Relaxed structures: Ta(110) on MgTiO3(10−14) (ilmenite structure)

The metal film is strained to fit the substrate, and the learned potential PET-MAD placed it. DFT then relaxed the substrate's upper half and the film's two nearest planes, with the rest of the film rigid.

The substrate's slab alone (16 Mg, 48 O and 16 Ti atoms), relaxed in r2SCAN+rVV10:
80
Lattice="-3.3125 8.3449 0 -8.9783 0 0 0 0 29.8848" pbc="T T F"
O -9.912 2.451 5.5
O -7.079 6.624 5.5
O -7.519 4.124 6.15
O -4.687 8.296 6.15
O -3.63 3.217 6.184
O -9.776 7.39 6.184
Ti -2.428 1.843 6.477
Ti -8.574 6.015 6.477
Mg -5.585 3.898 6.618
Mg -11.731 8.07 6.618
Ti -8.815 3.041 6.797
Ti -5.982 7.214 6.797
O -3.748 0.54 7.119
Mg -5.741 0.718 7.056
O -9.894 4.713 7.119
Mg -2.908 4.89 7.056
O -7.707 1.461 7.176
O -4.874 5.633 7.176
O -1.518 2.239 8
O -7.664 6.412 8
O -5.585 2.595 8.139
O -2.752 6.767 8.139
O -6.142 0.107 8.94
O -8.263 3.429 8.873
O -3.309 4.28 8.94
O -5.43 7.602 8.873
Ti -7.271 1.909 9.178
Mg -10.276 3.95 9.203
Ti -4.438 6.082 9.178
Mg -7.443 8.123 9.203
Mg -1.51 1.04 9.638
Ti -4.569 3.1 9.631
Mg -7.656 5.212 9.638
Ti -10.715 7.272 9.631
O -8.501 0.7 9.895
O -3.553 1.576 9.949
O -5.668 4.873 9.895
O -9.699 5.748 9.949
O -6.227 2.367 10.678
O -3.394 6.539 10.678
O -1.357 2.782 10.857
O -7.502 6.955 10.857
O -1.916 0.275 11.637
O -4.03 3.571 11.582
O -8.061 4.447 11.637
O -10.176 7.743 11.582
Ti -3.014 2.047 11.901
Mg -6.073 4.107 11.894
Ti -9.159 6.219 11.901
Mg -12.219 8.279 11.894
Mg -6.286 1.196 12.328
Mg -3.453 5.368 12.328
Ti -9.29 3.238 12.355
Ti -6.457 7.411 12.355
O -4.274 0.867 12.592
O -10.42 5.039 12.592
O -8.3 1.716 12.659
O -5.467 5.889 12.659
O -2 2.551 13.394
O -8.146 6.723 13.394
O -6.065 2.906 13.531
O -3.232 7.079 13.531
O -6.67 0.432 14.411
O -8.855 3.684 14.353
O -3.837 4.604 14.411
O -6.022 7.857 14.353
Mg -4.677 0.254 14.474
Mg -1.844 4.427 14.474
Ti -7.749 2.103 14.734
Ti -4.916 6.275 14.734
Mg -2.001 1.247 14.913
Mg -8.146 5.42 14.913
Ti -5.157 3.301 15.053
Ti -11.303 7.474 15.053
O -3.956 1.926 15.347
O -10.101 6.099 15.347
O -9.045 1.021 15.381
O -6.212 5.194 15.381
O -6.651 2.693 16.03
O -3.818 6.865 16.03

The strained film alone (36 Ta atoms), relaxed in r2SCAN+rVV10:
36
Lattice="-3.3125 8.3449 0 -8.9783 0 0 0 0 29.8848" pbc="T T F"
Ta -1.5 0.439 18.5
Ta -4.861 1.366 18.5
Ta -8.221 2.293 18.5
Ta -2.604 3.22 18.5
Ta -5.965 4.148 18.5
Ta -9.326 5.075 18.5
Ta -3.708 6.002 18.5
Ta -7.069 6.929 18.5
Ta -10.43 7.856 18.5
Ta -3.18 0.903 20.6
Ta -6.541 1.83 20.6
Ta -9.902 2.758 20.6
Ta -4.285 3.685 20.6
Ta -7.645 4.612 20.6
Ta -11.006 5.539 20.6
Ta -5.389 6.467 20.6
Ta -8.75 7.394 20.6
Ta -12.11 8.321 20.6
Ta -1.499 0.44 22.82
Ta -4.86 1.367 22.82
Ta -8.221 2.295 22.82
Ta -2.603 3.222 22.82
Ta -5.964 4.149 22.82
Ta -9.325 5.076 22.82
Ta -3.707 6.004 22.82
Ta -7.068 6.931 22.82
Ta -10.429 7.858 22.82
Ta -3.18 0.904 25.15
Ta -6.54 1.831 25.15
Ta -9.901 2.758 25.15
Ta -4.284 3.686 25.15
Ta -7.644 4.613 25.15
Ta -11.005 5.54 25.15
Ta -5.388 6.467 25.15
Ta -8.749 7.394 25.15
Ta -12.11 8.322 25.15
